Relaxed structures from a DFT study of the intrinsic stacking fault on (111) in a random zinc-blende Ga0.25In0.75As alloy

They can include metastable forms and reference structures, such as a clean host or a free molecule. Learned potentials proposed many of the starting structures, and made any amorphous part.

The alloy (72 As, 18 Ga and 54 In atoms), relaxed in r2SCAN:
144
Lattice="12.7214 -7.3447 0 0 14.6894 0 2.1202 1.2241 20.797" pbc="T T T"
In 12.734 -2.46 0.446
In 4.29 -2.373 0.351
Ga 2.204 1.252 0.399
In 2.148 8.545 0.418
In 6.367 8.543 0.382
In 10.646 8.571 0.438
In 0.068 12.266 0.41
In 8.45 -2.394 0.455
Ga 6.305 1.24 0.472
In 10.534 1.214 0.468
Ga 4.229 4.817 0.451
In 8.431 4.828 0.451
As 2.132 1.244 2.876
As 4.2 4.888 2.914
As 6.466 1.153 2.985
As 12.773 4.868 3.031
As 2.126 8.603 3.043
As 6.403 8.57 3.009
As 4.427 12.332 3.011
As 8.499 -2.322 3.101
As 12.539 -2.342 3.077
As 10.485 1.132 3.111
As 8.489 4.685 3.086
As 10.579 8.553 3.061
In 4.294 2.417 3.821
In 6.367 6.069 3.84
In 12.725 -4.851 3.869
Ga 6.448 -1.186 3.86
Ga 8.482 2.335 3.905
In 12.65 2.399 3.912
In 2.064 6.115 3.906
In 10.598 6.058 3.907
In 4.285 9.839 3.909
In 8.48 9.871 3.95
In 2.2 13.489 3.867
Ga 10.526 -1.189 3.986
As 6.484 -1.289 6.356
As 8.598 2.36 6.42
As 12.736 -4.741 6.512
As 10.582 -1.216 6.523
As 4.292 2.428 6.467
As 12.573 2.367 6.537
As 6.354 6.126 6.468
As 10.596 6.161 6.535
As 4.201 9.776 6.545
As 2.123 13.483 6.509
As 1.995 6.045 6.557
As 8.461 9.957 6.587
Ga 8.495 -2.375 7.325
Ga 12.649 -2.416 7.336
In 6.433 1.156 7.326
Ga 10.583 1.169 7.352
In 2.119 1.28 7.396
In 8.473 4.849 7.367
In 4.23 4.891 7.392
In 12.708 4.855 7.396
In 2.034 8.544 7.399
In 6.369 8.572 7.44
In 10.611 8.66 7.365
In 4.306 12.273 7.366
As 8.362 -2.378 9.834
As 12.689 -2.439 9.826
As 10.676 1.295 9.875
As 6.385 1.087 9.973
As 2.119 1.258 10.03
As 12.738 4.784 10.032
As 4.342 4.947 10.029
As 8.375 4.921 10.02
As 10.587 8.569 9.985
As 2.02 8.66 10.032
As 4.357 12.301 10.014
As 6.352 8.408 10.086
Ga 6.381 -1.233 10.787
In 10.553 -1.203 10.769
In 8.48 2.422 10.846
Ga 12.692 2.443 10.801
In 2.1 6.138 10.789
In 8.447 9.838 10.831
In 12.683 -4.857 10.895
In 4.309 2.444 10.876
Ga 6.367 6.06 10.889
In 10.597 6.093 10.86
In 4.253 9.8 10.86
In 2.141 13.463 10.886
As 6.347 -1.236 13.264
As 12.685 2.442 13.285
As 10.557 -1.359 13.427
As 6.402 5.97 13.378
As 2.09 6.092 13.409
As 4.344 2.502 13.508
As 8.401 2.477 13.486
As 10.727 6.199 13.486
As 4.253 9.793 13.479
As 8.563 9.853 13.474
As 2.027 13.59 13.516
As 12.604 -4.913 13.55
In 12.665 -0.011 14.249
Ga 10.568 -3.679 14.323
In 4.285 0.007 14.34
In 8.434 -0.036 14.318
In 2.108 3.643 14.325
Ga 6.378 3.642 14.304
In 10.595 3.701 14.283
In 4.27 7.277 14.263
In 8.497 7.333 14.275
Ga 12.712 7.41 14.312
In 2.085 11.057 14.289
In 6.39 11.054 14.342
As 10.434 -3.583 16.805
As 6.362 3.504 16.802
As 12.744 7.384 16.783
As 12.69 0.054 16.878
As 2.108 3.68 16.939
As 10.622 3.674 16.906
As 4.258 7.307 16.892
As 8.449 7.303 16.902
As 2.285 11.116 16.927
As 4.387 -0.059 16.996
As 8.345 -0.066 16.972
As 6.369 11.13 16.994
Ga 8.433 -2.416 17.746
In 12.641 -2.434 17.721
In 12.779 4.923 17.743
In 2.141 8.61 17.744
In 10.587 8.603 17.698
In 2.187 1.197 17.764
Ga 6.373 1.206 17.791
In 10.511 1.209 17.774
In 4.297 4.839 17.806
In 8.429 4.823 17.801
In 6.354 8.598 17.791
Ga 4.325 12.281 17.778
As 8.503 -2.459 20.218
As 4.298 12.233 20.248
As 12.695 -2.423 20.348
As 6.382 1.371 20.311
As 10.644 8.526 20.335
As 2.282 1.312 20.4
As 10.433 1.319 20.399
As 12.741 4.914 20.369
As 6.368 8.383 20.417
As 2.092 8.574 20.366
As 4.335 4.841 20.458
As 8.355 4.811 20.46

The alloy (72 As, 18 Ga and 54 In atoms), relaxed in r2SCAN:
144
Lattice="12.7214 -7.3447 0 0 14.6894 0 -2.1202 1.2241 20.7949" pbc="T T T"
In 4.294 -2.369 0.334
In 10.639 -6.119 0.425
Ga 2.207 1.253 0.402
In 6.35 8.539 0.4
In 2.145 8.556 0.404
In 0.06 12.271 0.413
In 8.416 -2.386 0.464
Ga 6.289 1.227 0.454
In 10.531 1.227 0.499
Ga 4.233 4.804 0.451
In 8.423 4.835 0.452
In 0.007 4.877 0.457
As 2.146 1.241 2.881
As 4.214 4.868 2.913
As 4.437 -2.349 2.992
As 6.436 1.136 2.963
As 10.574 8.548 3.045
As 2.13 8.627 3.026
As 6.381 8.57 3.031
As 0.049 12.219 3.035
As 8.445 -2.31 3.112
As 10.475 1.153 3.147
As 8.478 4.694 3.086
As -0.183 4.99 3.089
In 2.216 -1.214 3.849
In 2.083 6.131 3.837
In 8.48 -4.818 3.92
Ga 6.405 -1.165 3.941
Ga 10.495 -1.202 3.941
Ga 8.417 2.335 3.871
In 4.302 2.406 3.864
In 0.006 2.465 3.864
In 6.358 6.068 3.873
In 10.594 6.06 3.913
In -0.055 9.757 3.941
In 4.273 9.872 3.925
As 10.47 -1.3 6.439
As 8.324 2.356 6.367
As 8.485 -4.735 6.547
As 2.26 -1.294 6.488
As 6.35 -1.202 6.494
As 0.076 2.417 6.502
As 4.38 2.372 6.527
As 2.142 6.12 6.466
As 10.602 6.119 6.545
As 6.352 6.167 6.508
As -0.039 9.759 6.57
As 4.226 9.967 6.569
Ga 8.414 -2.393 7.309
Ga 6.384 1.171 7.341
In 10.483 1.19 7.336
In 10.601 -6.067 7.395
Ga 4.286 -2.381 7.359
In 2.209 1.163 7.395
In 8.451 4.819 7.35
In -0.016 4.907 7.35
In 4.253 4.868 7.409
In 2.144 8.565 7.437
In 6.359 8.656 7.369
In 0.06 12.252 7.404
As 8.464 -2.431 9.805
As 4.147 -2.383 9.86
As 6.459 1.294 9.866
As 10.603 -6.092 10.03
As 2.147 1.092 10.026
As 10.489 1.312 9.982
As 8.49 4.764 9.997
As 4.138 4.931 10.05
As 0.097 4.959 9.999
As 6.348 8.565 9.988
As 0.116 12.295 10.044
As 2.118 8.413 10.084
Ga 2.15 -1.24 10.801
In 6.338 -1.2 10.775
In 10.585 -1.196 10.78
In 4.261 2.423 10.848
Ga 8.46 2.437 10.802
In -0.001 9.784 10.845
In 4.215 9.833 10.847
In 8.448 -4.851 10.879
In 0.059 2.462 10.877
Ga 2.117 6.068 10.888
In 6.371 6.09 10.865
In 10.606 6.108 10.875
As 8.453 2.442 13.284
As 2.112 13.447 13.275
As 6.325 -1.357 13.43
As 10.572 -1.248 13.402
As 2.155 5.971 13.376
As 0.099 2.51 13.509
As 4.17 2.476 13.488
As 6.494 6.198 13.489
As 10.501 6.242 13.508
As 0.007 9.784 13.468
As 4.325 9.849 13.485
As 8.365 9.779 13.54
In 10.584 -3.696 14.327
In 0.041 0.008 14.323
In 4.201 -0.036 14.321
In 8.431 -0.009 14.254
Ga 2.14 3.642 14.297
In 6.363 3.699 14.285
In 10.57 3.712 14.291
In 0.027 7.276 14.272
In 4.257 7.327 14.27
Ga 8.474 7.414 14.314
In 2.143 11.045 14.341
Ga 6.333 11.011 14.323
As 2.128 3.505 16.795
As 8.508 7.388 16.786
As 6.2 11.107 16.804
As 10.587 -3.66 16.942
As 8.457 0.054 16.882
As 6.391 3.673 16.906
As 10.771 3.77 16.93
As 0.019 7.308 16.9
As 4.213 7.299 16.898
As 0.148 -0.058 16.979
As 4.113 -0.066 16.974
As 2.129 11.125 16.992
Ga 4.194 -2.421 17.737
In 8.399 -2.43 17.735
In 8.544 4.926 17.746
In 6.346 8.604 17.697
In 10.676 -6.144 17.761
Ga 2.132 1.205 17.773
In 6.279 1.21 17.78
In 10.623 1.267 17.759
In 0.061 4.837 17.805
In 4.196 4.819 17.796
In 2.12 8.594 17.794
Ga 0.086 12.286 17.772
As 0.051 12.244 20.241
As 4.253 12.219 20.209
As 2.131 1.37 20.289
As 6.387 8.532 20.334
As 8.434 -2.414 20.364
As 10.562 1.229 20.382
As -1.96 1.315 20.398
As 6.195 1.325 20.404
As 8.493 4.919 20.372
As 2.12 8.375 20.42
As 0.09 4.839 20.457
As 4.114 4.803 20.454

The alloy (72 As, 18 Ga and 54 In atoms), relaxed in r2SCAN:
144
Lattice="12.7214 -7.3447 0 0 14.6894 0 0 -2.4482 20.7985" pbc="T T T"
In 10.636 -6.11 0.411
In 4.29 -2.374 0.352
In 8.428 -2.414 0.448
Ga 2.196 1.251 0.398
Ga 4.24 4.819 0.448
In 2.146 8.548 0.411
In 6.375 8.536 0.366
In 0.058 12.269 0.412
Ga 6.299 1.226 0.465
In 10.536 1.219 0.487
In 8.423 4.841 0.463
In 0.02 4.87 0.465
As 2.118 1.246 2.876
As 4.219 4.898 2.911
As 10.557 -6.121 3.028
As 4.43 -2.355 3.014
As 6.454 1.141 2.975
As 2.129 8.615 3.035
As 6.422 8.569 2.991
As 0.04 12.227 3.035
As 8.465 -2.357 3.093
As 12.551 -2.367 3.099
As 10.483 1.149 3.132
As 8.472 4.722 3.1
In 4.286 2.421 3.792
In 12.697 -4.89 3.902
In 2.202 -1.202 3.86
Ga 6.446 -1.189 3.895
Ga 10.495 -1.214 3.907
Ga 8.448 2.359 3.87
In 12.667 2.418 3.931
In 2.083 6.125 3.886
In 6.352 6.102 3.905
In 10.594 6.096 3.908
In 4.309 9.83 3.879
In 8.478 -4.841 4.007
As 6.495 -1.287 6.413
As 10.459 -1.31 6.394
As 4.242 2.454 6.429
As 8.458 2.478 6.36
As 2.182 -1.238 6.499
As 2.092 6.088 6.528
As 10.595 6.279 6.54
As 4.376 9.723 6.511
As 12.6 -4.982 6.556
As 12.714 2.452 6.559
As 6.333 6.285 6.554
As 8.468 -4.885 6.669
Ga 8.487 -2.469 7.347
In 6.368 1.199 7.342
In 10.543 1.165 7.331
In 8.468 4.949 7.318
Ga 10.544 -6.091 7.385
In 4.335 -2.486 7.358
In 12.625 -2.467 7.355
In 2.124 1.232 7.394
In 4.258 4.888 7.43
In 12.712 4.955 7.398
In 2.173 8.571 7.402
Ga 6.384 8.614 7.403
As 10.588 -6.12 9.863
As 8.568 -2.361 9.871
As 8.466 4.876 9.949
As 6.253 8.615 9.891
As 4.278 -2.578 9.999
As 12.608 -2.351 9.997
As 10.597 1.106 9.981
As 2.229 1.28 10.031
As 6.26 1.259 9.999
As 2.23 8.618 10.042
As 0.008 12.272 10.033
As 4.229 4.734 10.078
In 8.448 -4.866 10.772
In 12.715 -4.865 10.793
In 6.373 -1.233 10.848
Ga 10.573 -1.219 10.798
In 6.337 6.134 10.845
Ga 4.261 9.78 10.799
In 2.193 -1.224 10.882
Ga 4.253 2.391 10.884
In 8.478 2.415 10.859
In 2.121 6.113 10.858
In 10.56 6.137 10.89
In -0.001 9.78 10.866
As 10.573 -1.223 13.282
As 4.227 9.783 13.273
As 8.442 -5.023 13.429
As 12.697 -4.917 13.412
As 4.285 2.295 13.375
As 2.223 -1.169 13.513
As 6.287 -1.19 13.487
As 8.61 2.523 13.484
As 12.622 2.566 13.502
As 2.13 6.111 13.478
As 10.481 6.098 13.545
As 6.447 6.17 13.483
In 12.705 -7.372 14.318
In 6.317 -3.703 14.319
In 10.55 -3.675 14.25
Ga 4.26 -0.029 14.306
In 8.481 0.028 14.289
In 12.691 0.04 14.296
In 2.156 3.602 14.273
In 6.379 3.652 14.279
Ga 10.594 3.733 14.311
Ga 8.451 7.342 14.319
In 4.268 7.377 14.334
In 2.157 11.022 14.333
As 4.247 -0.164 16.804
As 10.628 3.712 16.78
As 8.319 7.443 16.799
As 12.71 -7.33 16.934
As 10.574 -3.608 16.878
As 8.507 0.003 16.912
As 2.141 3.639 16.901
As 6.33 3.63 16.903
As 0.166 7.447 16.936
As 6.228 -3.73 16.974
As 4.247 7.461 16.986
As 2.264 10.962 16.989
In 10.524 -6.096 17.719
In 8.47 4.935 17.68
Ga 6.31 8.603 17.733
Ga 4.25 -2.464 17.787
In 8.396 -2.461 17.787
In 2.18 1.169 17.809
In 6.315 1.151 17.806
In 10.659 1.255 17.753
In 0.023 4.94 17.759
In 4.239 4.931 17.791
Ga 2.205 8.615 17.78
In 0.068 12.221 17.76
As 6.369 8.548 20.203
As 10.573 -6.085 20.346
As 4.253 -2.305 20.307
As 8.524 4.85 20.313
As 2.171 8.565 20.25
As 12.689 -2.454 20.383
As 0.155 -2.361 20.395
As 8.317 -2.363 20.413
As 10.61 1.243 20.38
As 4.248 4.711 20.415
As 6.24 1.131 20.465
As 2.221 1.166 20.461

The alloy (72 As, 18 Ga and 54 In atoms), relaxed in r2SCAN:
144
Lattice="12.7214 -7.3447 0 0 14.6894 0 -2.1202 1.2241 20.7979" pbc="T T T"
In 10.64 -6.124 0.433
In 4.299 -2.372 0.35
Ga 2.193 1.261 0.395
Ga 4.239 4.808 0.432
In 6.368 8.531 0.391
In 2.16 8.562 0.408
In 0.061 12.263 0.392
In 8.434 -2.395 0.461
Ga 6.293 1.226 0.468
In 10.542 1.213 0.497
In 8.425 4.818 0.461
In 0.009 4.877 0.465
As 2.111 1.259 2.872
As 4.216 4.878 2.89
As 4.43 -2.351 3.014
As 6.44 1.138 2.982
As 2.143 8.637 3.031
As 6.403 8.56 3.021
As 0.04 12.211 3.011
As 8.47 -2.322 3.108
As 10.491 1.136 3.147
As 8.474 4.678 3.1
As -0.181 4.991 3.1
As 10.568 8.544 3.052
In 2.19 -1.198 3.814
In 4.278 2.414 3.821
In 2.088 6.136 3.82
In 8.483 -4.82 3.94
Ga 6.432 -1.181 3.913
Ga 8.446 2.317 3.882
In -0.025 2.477 3.899
In 6.357 6.064 3.872
In 10.592 6.051 3.896
In -0.052 9.757 3.932
In 4.305 9.854 3.922
Ga 10.507 -1.206 3.973
As 6.459 -1.259 6.433
As 2.121 -1.173 6.434
As 8.454 2.255 6.369
As 2.144 6.158 6.437
As 10.489 -1.278 6.483
As 4.208 2.437 6.458
As -0.149 2.531 6.543
As 6.356 6.096 6.504
As 10.588 6.089 6.517
As 8.48 -4.763 6.571
As 0.027 9.781 6.551
As 4.402 9.889 6.559
Ga 6.43 -3.598 7.319
Ga 10.535 -3.626 7.346
Ga 8.465 -0.051 7.294
In 8.473 7.401 7.345
In -0.013 0.027 7.398
In 4.286 -0.031 7.357
In 6.39 3.598 7.356
In 10.529 3.592 7.361
In 2.078 3.708 7.354
In -0.029 7.284 7.365
In 4.251 7.38 7.425
In 2.177 11.072 7.379
As 10.602 -3.675 9.839
As 6.356 -3.645 9.803
As 8.461 0.109 9.819
As 0.096 -0.052 10.037
As 4.127 -0.044 10.003
As 6.456 3.582 10.007
As 10.487 3.59 10.01
As 2.155 3.798 9.986
As 0.139 7.279 10.011
As 8.483 7.359 9.965
As 2.102 11.155 10.015
As 4.136 7.293 10.071
In 10.592 -1.196 10.743
In 8.452 -4.859 10.839
Ga 2.119 -1.214 10.833
In 6.355 -1.21 10.806
Ga 8.477 2.409 10.793
In 0.039 2.479 10.833
In 0.001 9.784 10.832
In 4.238 9.837 10.837
In 4.231 2.444 10.871
Ga 2.13 6.083 10.881
In 6.371 6.092 10.857
In 10.601 6.101 10.874
As 8.47 2.426 13.288
As 2.091 13.468 13.307
As 10.569 -1.239 13.38
As 2.157 5.977 13.38
As 6.333 -1.36 13.463
As 0.079 2.521 13.482
As 4.146 2.488 13.51
As 6.494 6.187 13.49
As 10.503 6.241 13.513
As 0.027 9.791 13.463
As 4.345 9.842 13.485
As 8.361 9.767 13.515
In 10.568 -3.687 14.306
In 0.024 0.031 14.341
In 4.198 -0.03 14.329
In 8.441 -0.012 14.279
Ga 2.115 3.651 14.304
In 6.367 3.686 14.276
In 10.582 3.707 14.292
In 0.023 7.282 14.263
In 4.263 7.322 14.279
Ga 8.472 7.406 14.308
In 2.163 11.05 14.336
Ga 6.344 11.005 14.333
As 2.112 3.507 16.801
As 8.504 7.386 16.781
As 6.202 11.101 16.814
As 10.581 -3.657 16.924
As 8.46 0.057 16.903
As 6.389 3.668 16.9
As 10.772 3.773 16.932
As 0.016 7.312 16.892
As 4.211 7.298 16.904
As 4.109 -0.063 16.985
As 0.14 -0.048 16.992
As 2.133 11.129 16.988
Ga 4.196 -2.419 17.745
In 8.402 -2.433 17.738
In 8.539 4.923 17.742
In 6.347 8.597 17.703
In 10.664 -6.137 17.76
Ga 2.128 1.209 17.789
In 6.276 1.211 17.79
In 10.629 1.271 17.767
In 0.048 4.844 17.803
In 4.193 4.814 17.79
In 2.117 8.598 17.789
Ga 0.09 12.289 17.768
As 0.062 12.244 20.237
As 4.261 12.218 20.219
As 2.13 1.37 20.309
As 6.4 8.514 20.339
As 8.448 -2.423 20.365
As 10.58 1.227 20.39
As -1.964 1.313 20.394
As 6.199 1.32 20.416
As 8.494 4.905 20.369
As 2.129 8.379 20.413
As 0.09 4.845 20.453
As 4.119 4.795 20.45

The alloy (72 As, 18 Ga and 54 In atoms), relaxed in r2SCAN:
144
Lattice="12.7214 -7.3447 0 0 14.6894 0 0 -2.4482 20.797" pbc="T T T"
In 4.292 -2.364 0.346
In 10.639 -6.109 0.433
Ga 2.184 1.257 0.4
Ga 4.233 4.819 0.434
In 6.375 8.535 0.393
In 2.159 8.553 0.411
In 0.064 12.269 0.394
In 8.429 -2.397 0.455
Ga 6.295 1.223 0.47
In 10.536 1.217 0.502
In 8.423 4.817 0.462
In 0.016 4.88 0.461
As 2.102 1.246 2.879
As 4.21 4.888 2.891
As 4.427 -2.343 3.008
As 6.447 1.125 2.983
As 2.151 8.613 3.035
As 6.417 8.552 3.023
As 0.049 12.21 3.012
As 10.569 -6.134 3.055
As 12.552 -2.357 3.097
As 8.47 -2.335 3.101
As 8.476 4.663 3.1
As 10.488 1.135 3.151
In 4.28 2.414 3.774
In 12.698 -4.863 3.917
In 2.192 -1.204 3.852
Ga 6.437 -1.195 3.916
Ga 10.51 -1.216 3.941
Ga 8.441 2.307 3.909
In 12.681 2.404 3.912
In 2.087 6.124 3.878
In 6.363 6.053 3.869
In 10.59 6.055 3.865
In 4.313 9.858 3.884
In 8.483 -4.821 3.971
As 6.465 -1.275 6.439
As 10.491 -1.287 6.433
As 8.44 2.243 6.41
As 4.206 2.446 6.398
As 2.126 -1.18 6.483
As 2.133 6.148 6.51
As 6.36 6.085 6.498
As 10.578 6.101 6.478
As 0.037 9.78 6.527
As 4.407 9.904 6.511
As 8.475 -4.756 6.613
As 12.57 -4.8 6.567
Ga 8.488 -0.094 7.294
In 4.311 0.002 7.323
In 10.545 3.608 7.305
In 8.471 7.391 7.348
In 12.683 -7.317 7.389
Ga 6.404 -3.606 7.36
Ga 10.533 -3.594 7.365
In 12.645 -0.05 7.362
In 6.351 3.592 7.376
In 2.104 3.669 7.394
In 4.275 7.414 7.383
In 2.191 11.04 7.389
As 8.57 -0.084 9.822
As 6.242 -3.686 9.865
As 10.587 -3.546 9.869
As 10.586 3.674 9.935
As 12.719 -7.364 10.021
As 12.617 -0.08 10.008
As 4.276 0.125 9.962
As 2.273 3.616 10.032
As 6.261 3.604 10.036
As 8.468 7.351 9.97
As 4.226 7.483 10.018
As 2.211 10.969 10.029
In 8.441 -4.847 10.8
In 6.374 -1.216 10.805
Ga 10.573 -1.229 10.753
In 8.486 2.386 10.817
In 0.004 2.497 10.789
Ga 4.253 9.823 10.788
In 2.193 -1.209 10.871
Ga 4.266 2.405 10.873
In 12.71 2.431 10.857
In 2.126 6.122 10.851
In 6.329 6.131 10.874
In 10.564 6.109 10.92
As 10.571 -1.221 13.256
As 4.23 9.805 13.274
As 12.689 -4.893 13.418
As 4.278 2.301 13.374
As 8.44 -5.018 13.459
As 2.217 -1.154 13.509
As 6.28 -1.183 13.459
As 8.612 2.505 13.459
As 12.627 2.579 13.501
As 2.141 6.126 13.477
As 6.446 6.153 13.513
As 10.479 6.079 13.574
In 12.697 -7.355 14.311
In 6.317 -3.687 14.329
In 10.545 -3.659 14.265
Ga 4.258 -0.024 14.297
In 8.479 0.018 14.277
In 12.688 0.045 14.279
In 2.155 3.616 14.278
In 6.387 3.63 14.285
Ga 10.588 3.713 14.321
Ga 8.45 7.335 14.331
In 4.276 7.394 14.334
In 2.159 11.038 14.336
As 4.246 -0.167 16.796
As 10.621 3.698 16.789
As 8.319 7.435 16.814
As 12.707 -7.33 16.929
As 10.578 -3.607 16.892
As 8.506 -0.005 16.9
As 2.144 3.64 16.905
As 6.338 3.619 16.909
As 0.168 7.444 16.923
As 6.226 -3.73 16.983
As 4.251 7.464 16.986
As 2.262 10.964 16.99
In 10.524 -6.099 17.728
In 8.47 4.928 17.703
Ga 6.313 8.602 17.743
Ga 4.246 -2.461 17.788
In 8.396 -2.461 17.789
In 6.315 1.14 17.804
In 2.178 1.167 17.801
In 10.659 1.24 17.751
In 0.028 4.944 17.764
In 4.247 4.932 17.785
Ga 2.206 8.614 17.771
In 0.061 12.22 17.753
As 6.374 8.55 20.216
As 2.178 8.568 20.24
As 4.246 -2.296 20.308
As 8.524 4.844 20.34
As 10.569 -6.084 20.356
As 0.149 -2.356 20.389
As 8.318 -2.352 20.413
As 12.694 -2.44 20.388
As 10.615 1.235 20.375
As 4.255 4.715 20.409
As 6.234 1.125 20.461
As 2.212 1.171 20.453

The alloy (72 As, 18 Ga and 54 In atoms), relaxed in r2SCAN:
144
Lattice="12.7214 -7.3447 0 0 14.6894 0 2.1202 1.2241 20.7971" pbc="T T T"
In 4.29 -2.373 0.351
Ga 2.191 1.255 0.399
Ga 4.227 4.811 0.44
In 6.366 8.54 0.387
In 2.161 8.552 0.415
In 10.633 8.563 0.433
In 0.058 12.269 0.397
In 12.733 -2.462 0.462
In 8.434 -2.404 0.461
Ga 6.292 1.229 0.47
In 10.531 1.211 0.49
In 8.428 4.811 0.452
As 2.116 1.249 2.876
As 4.207 4.883 2.9
As 6.447 1.139 2.983
As 12.761 4.885 3.018
As 2.158 8.625 3.04
As 6.405 8.575 3.014
As 4.428 12.338 3.012
As 8.478 -2.336 3.107
As 12.553 -2.341 3.097
As 10.487 1.135 3.138
As 8.483 4.666 3.089
As 10.564 8.543 3.055
In 4.281 2.414 3.815
In 6.37 6.07 3.82
In 2.197 13.487 3.849
In 12.7 -4.861 3.869
Ga 6.437 -1.188 3.888
Ga 8.45 2.312 3.905
In 12.674 2.415 3.882
In 2.089 6.137 3.884
In 10.578 6.053 3.908
In 4.309 9.861 3.936
Ga 10.51 -1.206 3.96
In 8.482 9.859 3.97
As 6.455 -1.272 6.393
As 8.455 2.251 6.406
As 6.373 6.107 6.437
As 12.563 -4.803 6.504
As 10.48 -1.277 6.464
As 4.201 2.437 6.451
As 12.747 2.443 6.489
As 10.556 6.088 6.534
As 2.128 6.159 6.519
As 2.128 13.506 6.479
As 4.402 9.9 6.577
As 8.467 9.909 6.612
Ga 10.534 -3.62 7.319
Ga 8.443 -0.085 7.284
In 4.318 -0.029 7.349
In 6.375 3.635 7.317
In 12.686 7.39 7.347
Ga 6.426 11.114 7.347
In 12.647 -0.018 7.37
In 10.561 3.585 7.369
In 2.062 3.674 7.379
In 4.3 7.377 7.403
In 8.443 7.379 7.422
In 2.151 11.039 7.399
As 10.601 -3.655 9.803
As 8.357 -0.043 9.81
As 6.349 11.167 9.847
As 4.346 -0.053 9.996
As 12.695 0.109 10.016
As 10.677 3.578 10.019
As 2.122 3.651 10.012
As 6.396 3.794 9.957
As 4.389 7.292 10.042
As 12.729 7.352 9.968
As 2.021 10.947 10.038
As 8.374 7.291 10.069
Ga 6.379 -1.219 10.737
In 10.531 -1.215 10.8
In 8.455 2.41 10.833
Ga 12.712 2.441 10.836
In 2.138 6.153 10.826
In 4.28 9.816 10.815
In 8.455 9.85 10.793
In 12.667 -4.884 10.889
In 4.315 2.454 10.86
Ga 6.379 6.078 10.879
In 10.607 6.091 10.856
In 2.137 13.457 10.879
As 6.348 -1.228 13.233
As 12.718 2.455 13.321
As 6.404 5.965 13.377
As 2.106 6.116 13.448
As 4.287 9.804 13.449
As 10.55 -1.358 13.459
As 4.336 2.51 13.501
As 8.388 2.469 13.482
As 10.736 6.19 13.49
As 8.572 9.846 13.451
As 2.032 13.602 13.516
As 12.588 -4.923 13.551
Ga 10.562 -3.683 14.332
In 4.294 0.014 14.329
In 8.423 -0.037 14.329
In 12.667 -0.003 14.268
In 2.096 3.649 14.313
Ga 6.37 3.641 14.307
In 10.593 3.689 14.277
In 4.291 7.297 14.276
In 8.503 7.329 14.265
Ga 12.712 7.404 14.323
In 2.123 11.068 14.293
In 6.412 11.067 14.327
As 10.436 -3.588 16.813
As 6.361 3.506 16.803
As 12.748 7.381 16.791
As 12.693 0.056 16.897
As 2.104 3.681 16.93
As 10.621 3.669 16.901
As 4.267 7.319 16.903
As 8.453 7.302 16.893
As 2.3 11.117 16.931
As 4.391 -0.055 16.986
As 8.344 -0.062 16.981
As 6.376 11.136 16.982
Ga 8.434 -2.416 17.745
In 12.642 -2.435 17.733
In 12.782 4.915 17.736
In 10.587 8.596 17.702
In 2.191 1.2 17.758
Ga 6.369 1.209 17.792
In 10.512 1.21 17.787
In 4.293 4.843 17.799
In 8.431 4.823 17.796
In 2.145 8.614 17.76
In 6.367 8.605 17.791
Ga 4.333 12.287 17.776
As 8.495 -2.466 20.215
As 4.296 12.239 20.245
As 6.369 1.369 20.311
As 10.634 8.512 20.338
As 12.689 -2.425 20.362
As 2.272 1.314 20.392
As 10.43 1.313 20.413
As 12.737 4.902 20.363
As 6.372 8.38 20.413
As 2.094 8.576 20.385
As 4.327 4.841 20.452
As 8.35 4.799 20.455
